Relaxed structures from a DFT study of Al(acac)3 adsorbed on hydroxylated α-Al2O3(0001), with 15.3 bridging OH per nm²

They can include metastable forms and reference structures, such as a clean host or a free molecule. Learned potentials proposed many of the starting structures, and made any amorphous part.

The free adsorbate (AlC15H21O6), relaxed in r2SCAN+rVV10:
43
AlC15H21O6
Al -0.018 0.014 0.028
C -1.819 2.434 -2.876
C -0.824 2.022 -1.832
O -1.052 0.909 -1.265
C 0.264 2.848 -1.534
C 1.212 2.521 -0.559
C 2.344 3.458 -0.265
O 1.191 1.452 0.126
H -1.864 1.663 -3.647
H -1.576 3.392 -3.33
H -2.81 2.485 -2.42
H 0.369 3.782 -2.068
H 2.334 3.707 0.797
H 3.288 2.944 -0.46
H 2.298 4.37 -0.856
C 1.913 -1.749 3.299
C 0.92 -0.899 2.564
O 1.023 -0.905 1.298
C -0.036 -0.165 3.272
C -0.985 0.644 2.637
C -1.987 1.408 3.449
O -1.072 0.79 1.378
H 2.921 -1.408 3.053
H 1.772 -1.72 4.377
H 1.832 -2.779 2.946
H -0.044 -0.225 4.35
H -1.863 1.255 4.519
H -1.896 2.471 3.218
H -2.991 1.103 3.15
C -2.325 -3.423 -0.609
C -1.201 -2.449 -0.799
O -1.226 -1.426 -0.046
C -0.214 -2.694 -1.759
C 0.857 -1.822 -1.976
C 1.886 -2.139 -3.02
O 1.039 -0.74 -1.337
H -3.272 -2.911 -0.794
H -2.245 -4.288 -1.264
H -2.34 -3.751 0.432
H -0.28 -3.593 -2.354
H 1.931 -1.317 -3.737
H 1.679 -3.07 -3.543
H 2.867 -2.198 -2.544
